Relaxed crystal structures

Ir2TiSn (Fm-3m), relaxed in r2SCAN:
{"group": "Fm-3m", "cell": {"a": 6.364}, "sites": [["Ir", "8c", 0.25, 0.25, 0.25], ["Ti", "4a", 0, 0, 0], ["Sn", "4b", 0.5, 0.5, 0.5]]}
